Relaxed structures from a DFT study of an O vacancy near the interface of SiO2 on Si3N4

They can include metastable forms and reference structures, such as a clean host or a free molecule. Learned potentials proposed many of the starting structures, and made any amorphous part.

A periodic cell (H22N162O149Si194, charge +1, net moment 1 μB), relaxed in HSE06:
527
Lattice="11.3 11.3 0 -11.3 11.3 0 0.0291 0.0511 25.4063" pbc="T T T"
O -5.001 10.144 0.138
O 6.3 10.15 0.144
Si -4.433 8.626 0.243
Si 6.864 8.629 0.233
Si -8.085 9.726 0.299
Si 3.218 9.731 0.32
O -0.799 10.593 0.347
O 10.492 10.587 0.318
O -2.281 5.894 0.361
N 1.784 6.47 0.353
O -2.265 17.174 0.352
N 1.798 17.776 0.351
N -0.584 19.171 0.43
N -0.582 7.877 0.453
Si -1.671 2.26 0.702
Si -1.664 13.555 0.702
O 5.011 5.915 0.771
N -7.107 8.368 0.809
N 4.193 8.364 0.81
O 5.002 17.22 0.795
O -0.219 2.955 0.948
N 1.68 9.269 0.894
N 1.676 20.567 0.872
O -0.22 14.257 0.963
Si 1.153 2.034 1.068
N -7.525 11.145 1.082
N 3.779 11.146 1.104
Si 1.154 13.337 1.066
Si -5.156 16.093 1.06
Si 6.135 16.097 1.089
N -2.998 3.103 1.316
Si 3.483 3.841 1.333
Si -5.794 10.91 1.282
Si 5.512 10.912 1.294
N -3.005 14.393 1.289
Si 3.486 15.139 1.334
Si -1.293 6.619 1.415
Si -1.284 17.913 1.402
N -5.031 12.334 1.625
N 6.272 12.338 1.64
O 2.551 2.558 1.694
O 2.558 13.853 1.686
N -6.204 14.815 1.714
N 5.094 14.815 1.735
N -4.676 7.968 1.83
N 6.627 7.965 1.819
N -2.031 12.181 1.844
N 9.264 12.175 1.829
Si -0.674 11.138 1.9
Si 10.619 11.131 1.875
N -0.099 5.515 2.021
Si 1.521 6.138 1.976
N -0.087 16.816 2.007
Si 1.532 17.44 1.972
Si -3.525 12.897 2.079
Si 7.779 12.901 2.094
N 0.674 0.889 2.215
N 0.682 12.194 2.225
N 2.722 4.977 2.345
N 2.725 16.273 2.346
N -4.188 5.289 2.44
Si -6.272 8.42 2.371
Si 5.034 8.415 2.368
N -4.183 16.584 2.414
Si 1.305 9.2 2.587
Si 1.301 20.496 2.567
Si -5.782 13.461 2.717
Si 5.521 13.459 2.737
Si -3.267 3.9 2.824
N -6.104 10.059 2.8
N 5.206 10.051 2.808
Si -3.264 15.196 2.796
N -0.319 21.075 2.847
N -2.155 7.119 2.9
H -1.024 9.065 2.947
N -0.313 9.784 2.876
Si -7.551 11.025 2.876
Si 3.761 11.019 2.897
Si -3.905 18.223 2.939
N -2.15 18.407 2.888
H -1.031 20.357 2.926
Si -3.91 6.931 2.956
N 1.468 7.55 3.086
N 1.477 18.85 3.08
N 7.077 13.85 3.432
N -4.226 13.851 3.411
Si -0.327 4.627 3.473
H 3.623 6.878 3.453
N -8.926 10.191 3.504
N 2.384 10.187 3.53
Si -0.318 15.922 3.454
H 3.625 18.182 3.462
N -6.999 12.573 3.626
N 4.31 12.565 3.648
N 0.868 3.432 3.745
N -6.902 7.488 3.685
N 4.396 7.483 3.677
N 0.879 14.731 3.745
N -1.808 15.15 3.732
Si 0.698 1.7 3.822
N -1.814 3.858 3.766
Si 2.372 4.245 3.848
Si 0.714 13.003 3.833
Si 2.383 15.542 3.85
H -1.571 1.915 4.109
H -1.569 13.171 4.101
N -0.848 1.298 4.442
Si -1.655 6.729 4.533
N -0.827 12.596 4.467
Si -1.647 18.023 4.524
N -4.484 7.397 4.583
N 6.816 7.372 4.567
N -0.143 17.301 4.643
N 2.396 5.669 4.737
N -0.152 6.007 4.658
Si 1.332 6.924 4.727
N 2.409 16.965 4.739
Si 1.34 18.218 4.721
N -9.351 12.445 4.894
N 1.959 12.448 4.914
N 3.42 3.531 4.996
N 3.433 14.825 4.997
N -2.879 5.572 5.108
Si 5.234 7.204 5.144
Si -9.428 10.722 5.084
Si 1.892 10.726 5.109
Si -7.789 13.168 5.089
Si 3.526 13.163 5.115
N -2.861 16.858 5.109
Si -6.067 7.209 5.154
H -3.889 13.775 5.178
H 7.422 13.773 5.217
Si -2.269 15.323 5.445
Si -2.281 4.048 5.482
N 0.328 10.429 5.701
N 0.306 21.727 5.667
Si -1.008 11.624 5.797
Si 10.265 11.624 5.77
N -2.046 19.087 5.833
Si -3.526 6.862 5.923
N -2.041 7.787 5.855
N -3.25 14.019 5.946
Si -3.521 18.15 5.907
Si 3.292 4.994 5.961
N 4.85 5.671 6.016
N 8.056 14.035 5.983
Si 3.306 16.285 5.962
N 4.862 16.969 6.023
N 1.849 7.705 6.215
N -8.258 10.137 6.229
N 1.85 18.989 6.215
N 3.059 10.154 6.263
N -2.374 10.688 6.272
N 8.907 10.694 6.268
H -0.445 16.294 6.344
H -0.505 5.077 6.413
H -5.776 10.679 6.402
N -6.253 8.281 6.55
N 5.055 8.275 6.539
H 5.54 10.666 6.469
N -1.116 15.593 6.638
N -1.173 4.375 6.706
N -7.146 12.839 6.674
N 4.165 12.837 6.704
Si -7.963 8.522 6.792
Si 3.35 8.528 6.79
Si -2.005 9.09 6.9
Si -7.055 11.134 6.942
Si -2.015 20.394 6.878
Si 4.265 11.138 6.999
N -0.588 0.871 7.309
N 2.27 5.184 7.38
N -4.311 6.561 7.398
Si 0.357 10.648 7.403
N -0.578 12.154 7.354
N 2.286 16.456 7.383
Si -5.522 16.584 7.422
Si 5.782 16.573 7.434
N -4.305 17.857 7.382
Si 0.335 21.957 7.371
Si -3.855 13.804 7.527
Si 7.458 13.804 7.569
N -5.259 14.853 7.636
Si 1.828 6.806 7.745
N -3.625 9.172 7.726
N 7.689 9.168 7.727
Si -3.351 10.9 7.701
Si 7.972 10.903 7.745
N 6.044 14.845 7.673
Si 1.828 18.083 7.74
Si -4.991 8.138 7.834
Si 6.324 8.14 7.828
N -4.526 12.175 7.895
N 6.79 12.183 7.931
N -0.548 20.593 7.942
N -0.541 9.297 7.977
N -9.689 11.531 8.131
Si 4.662 13.84 8.114
Si -6.656 13.868 8.064
N 1.623 11.508 8.193
Si -1.049 15.104 8.232
N 0.554 3.187 8.29
Si -1.075 3.84 8.285
N 3.158 7.714 8.327
N 0.576 14.456 8.3
N 3.161 18.987 8.324
Si 0.511 1.518 8.399
Si 0.528 12.795 8.45
N -2.385 2.741 8.531
N -2.387 14.03 8.479
Si 1.93 4.087 8.639
Si 1.955 15.358 8.644
N -7.119 10.841 8.668
N 4.205 10.857 8.729
N 4.894 5.554 8.845
N 3.234 14.345 8.912
N -8.061 14.405 8.873
N 4.894 16.839 8.854
N 0.585 18.256 8.939
N 0.591 6.965 8.964
N -2.456 11.172 9.159
N 8.882 11.168 9.175
Si -5.698 11.684 9.179
Si 0.253 8.613 9.315
Si 5.667 11.676 9.251
Si 0.238 19.911 9.287
Si 4.299 7.036 9.43
N 5.628 8.149 9.44
Si -8.731 10.983 9.415
Si 4.289 18.313 9.435
N -5.691 8.149 9.455
Si 2.599 10.977 9.476
Si -1.893 12.767 9.525
N -1.106 4.913 9.639
Si 9.407 12.763 9.575
N -1.072 16.153 9.586
H -6.023 16.304 9.604
H 5.274 16.285 9.611
N -6.23 13.169 9.679
N 5.079 13.151 9.741
N 1.712 9.559 9.922
N 1.69 20.856 9.853
N -0.214 1.275 9.964
N -0.24 12.557 10.002
H -1.972 16.294 10.021
N 1.692 4.852 10.18
Si 0.237 5.776 10.242
N 1.713 16.138 10.171
Si 0.251 17.046 10.198
H -1.888 4.759 10.258
N 6.489 10.643 10.282
N -4.908 10.674 10.272
Si -7.752 13.611 10.4
Si 3.546 13.579 10.455
Si -3.369 11.268 10.56
Si 8.071 11.175 10.672
N -8.894 12.301 10.659
Si -5.461 9.148 10.816
Si 5.897 9.133 10.817
N 2.378 12.253 10.762
N -0.385 8.699 10.894
N -2.955 12.923 10.9
N -0.384 19.982 10.885
N 3.851 6.526 11.023
N 8.447 12.871 10.977
N 3.873 17.797 11.036
H -2.485 18.336 11.019
Si 2.94 5.043 11.332
Si 0.656 0.867 11.36
Si 0.591 12.134 11.44
Si 2.935 16.325 11.353
H -2.518 7.192 11.462
Si 1.208 9.222 11.506
Si 1.183 20.514 11.454
N -7.628 14.792 11.691
N 3.691 14.791 11.71
N -0.121 17.558 11.835
Si -1.319 18.841 11.758
N -0.102 6.296 11.907
Si -1.213 7.649 11.935
O 7.073 8.737 11.9
O -4.256 8.787 11.905
N -6.828 9.19 11.905
N 4.492 9.183 11.863
H -1.844 10.177 11.953
N -2.641 10.79 12.139
N 8.757 10.747 12.215
Si -7.514 7.641 12.313
Si 3.78 7.669 12.314
N -10.342 10.681 12.26
N 0.68 10.61 12.375
Si -2.281 12.621 12.398
N 2.058 19.317 12.398
N 2.051 8.039 12.475
Si 9.115 12.465 12.475
N -0.49 1.608 12.582
N -0.614 12.953 12.562
O 2.285 5.418 12.782
O 2.239 16.71 12.788
O -5.722 16.073 12.94
Si 1.163 17.919 12.927
Si 1.206 6.597 12.986
Si 7.492 9.918 12.985
Si -3.942 9.959 13.004
N -5.218 11.109 12.997
N 6.18 11.075 12.993
O 5.616 16.07 12.986
Si 4.639 10.326 13.222
Si -6.8 14.872 13.249
Si -6.697 10.261 13.301
Si 4.543 14.831 13.254
N -1.699 19.471 13.301
N -1.355 8.588 13.439
O -8.038 11.129 13.523
H -1.119 20.275 13.513
O -3.294 12.96 13.615
O -5.914 13.572 13.573
O 5.464 13.556 13.56
N -6.537 7.099 13.72
N 4.658 7.1 13.746
O 8.098 12.955 13.661
Si -0.132 9.952 13.805
Si -9.608 10.755 13.788
Si -5.147 6.042 13.871
O -3.669 6.905 13.853
Si -4.825 12.486 13.948
Si 6.568 12.458 13.921
Si -5.308 17.295 13.921
O -3.843 18.046 13.893
Si 0.125 1.904 14.128
O 1.192 3.104 14.196
Si -0.195 12.846 14.209
O 1.303 13.441 14.249
Si -2.699 8.105 14.529
O 3.485 14.854 14.545
O 0.838 18.185 14.502
Si -2.875 19.224 14.52
O 3.592 3.75 14.619
O 0.855 6.752 14.567
N 7.573 9.422 14.643
N -3.673 9.531 14.636
O -0.642 11.284 14.568
O -10.37 11.884 14.609
O 1.496 20.737 14.666
O 0.985 9.34 14.776
N 4.832 9.64 14.834
N -6.4 9.573 14.876
O -1.028 2.185 15.199
Si -6.735 7.937 15.217
Si 4.487 8.011 15.203
O -4.902 5.261 15.271
O -1.056 13.694 15.265
O -5.149 16.503 15.331
Si 2.241 3.299 15.43
O 6.44 11.857 15.436
Si 2.235 14.188 15.375
Si 1.545 19.327 15.431
Si 1.404 7.967 15.513
O -4.911 11.871 15.45
Si -4.992 10.234 15.638
Si 6.292 10.226 15.587
O 2.985 7.834 15.723
O 3.08 18.942 15.74
O -2.116 19.004 15.926
O -2.08 7.827 15.985
O -8.875 13.177 16.238
O -5.656 7.423 16.329
O 5.547 7.437 16.323
O 2.628 12.881 16.288
O 1.358 15.275 16.291
O 1.532 4.365 16.476
Si -4.913 6.011 16.696
Si -5.014 17.32 16.716
Si -1.046 1.989 16.796
O -0.805 5.778 16.846
Si -1.048 13.262 16.831
O -0.827 16.952 16.821
O 0.868 19.513 16.872
O 0.842 8.065 17.015
O 0.182 12.249 17.103
O 8.765 12.842 17.15
O -5.104 9.991 17.236
O 6.141 9.979 17.191
O -2.513 12.723 17.173
Si -1.979 18.029 17.211
O 0.096 0.958 17.259
Si -1.959 6.821 17.261
O -3.507 17.451 17.305
Si 0.215 4.659 17.424
O -3.456 6.196 17.361
Si 1.758 12.059 17.417
Si -9.6 12.193 17.365
Si 0.187 15.801 17.362
O 1.977 10.447 17.544
O -9.328 10.57 17.466
O -0.708 3.355 17.55
O 5.507 16.386 17.637
O -0.78 14.562 17.719
O -5.827 16.445 17.763
Si 1.236 20.543 18.086
Si 1.231 9.142 18.179
O -6.594 14.086 18.379
O 4.647 14.107 18.381
Si -3.304 13.066 18.539
Si 7.979 13.076 18.53
O -3.995 14.536 18.518
Si -5.45 10.772 18.629
Si 5.841 10.761 18.585
O 7.265 14.529 18.557
O -1.587 18.751 18.624
O -1.609 7.5 18.695
O -6.91 11.45 18.738
O 4.393 11.463 18.739
O -4.466 12.011 18.733
O 6.853 11.98 18.683
O -9.018 12.864 18.719
Si -5.467 15.202 18.72
Si 5.799 15.206 18.689
O -0.2 20.961 18.711
O -0.183 9.663 18.777
O 2.249 12.802 18.772
O 0.734 16.299 18.787
O 0.598 5.09 18.918
Si -7.455 12.932 19.124
Si 3.827 12.929 19.14
O 2.129 19.713 19.177
O 2.119 8.338 19.275
Si -1.307 20.094 19.521
Si -1.314 8.831 19.588
O 8.563 9.504 19.739
O -2.24 12.784 19.709
O 9.051 12.799 19.697
O -2.731 9.567 19.786
O -5.251 9.832 19.934
O 6.044 9.812 19.885
O 5.76 15.966 20.105
O -5.51 15.885 20.176
O 3.853 17.866 20.194
O 3.864 6.513 20.252
Si 0.784 16.225 20.411
Si 2.513 18.76 20.45
Si 0.751 4.933 20.518
Si 2.537 7.409 20.548
O 1.859 3.775 20.723
O -7.367 13.367 20.672
O 3.949 13.377 20.684
O 1.89 15.089 20.709
Si 7.375 9.804 20.816
O 1.313 17.714 20.824
Si -3.921 9.838 20.869
O 1.338 6.386 20.98
O -0.69 20.016 21.033
Si 4.88 5.555 21.097
O -0.703 8.726 21.093
Si 4.864 16.917 21.054
Si -2.317 12.281 21.244
Si 8.974 12.264 21.222
O -0.611 15.806 21.193
O -0.638 4.505 21.289
O 7.678 11.286 21.449
Si 3.147 3.2 21.513
O -3.621 11.32 21.501
Si 3.173 14.528 21.511
O -1.049 11.35 21.608
O 10.244 11.332 21.574
O 2.861 19.719 21.716
O 2.905 8.411 21.774
O 4.047 15.826 21.933
O 4.033 4.479 21.965
O -5.488 6.53 21.964
O 5.825 6.475 22
O -4.026 8.707 22.02
O 7.252 8.686 21.979
O -2.313 13.703 22.02
O 8.969 13.668 22.034
Si -0.462 21.231 22.116
Si -0.451 9.953 22.156
O 1.115 21.537 22.349
O 1.132 10.244 22.358
Si -1.228 14.856 22.406
Si -1.261 3.52 22.462
O -8.643 13.73 22.819
O 2.691 13.774 22.83
Si -4.483 7.394 22.878
Si 6.818 7.392 22.873
O -0.017 2.664 23.013
Si 2.193 9.196 22.983
O 0.013 13.998 22.963
Si 2.18 20.485 22.956
O -3.206 6.477 23.283
O -3.186 17.811 23.289
O -1.161 9.48 23.521
O -1.17 20.753 23.485
O -1.945 15.652 23.627
Si 1.409 2.928 23.684
O -1.984 4.309 23.681
O 1.456 4.607 23.744
Si 1.421 14.253 23.673
O 1.463 15.93 23.742
O 1.265 8.155 23.813
O 1.267 19.433 23.791
O 3.664 6.541 24.012
O 3.681 17.842 24.012
O -8.089 9.812 24.054
O 3.214 9.835 24.078
Si -2.964 5.352 24.437
N -5.184 7.779 24.394
N 6.105 7.792 24.381
Si -2.942 16.66 24.414
Si 2.529 5.501 24.587
Si 2.542 16.808 24.588
H -1.743 13.128 24.733
H 9.525 13.136 24.736
O 1.508 1.887 24.921
O 1.491 13.208 24.911
O -4.372 4.759 25.029
O -4.353 16.061 25
Si -6.59 7.162 25.137
Si 4.705 7.164 25.127
Si -1.341 9.276 25.107
Si -1.345 20.568 25.076
O 3.343 4.238 25.193
O 3.35 15.54 25.194
O 8.437 8.885 25.343
Si 1.071 7.995 25.402
O -2.859 8.889 25.364
Si 1.071 19.29 25.383
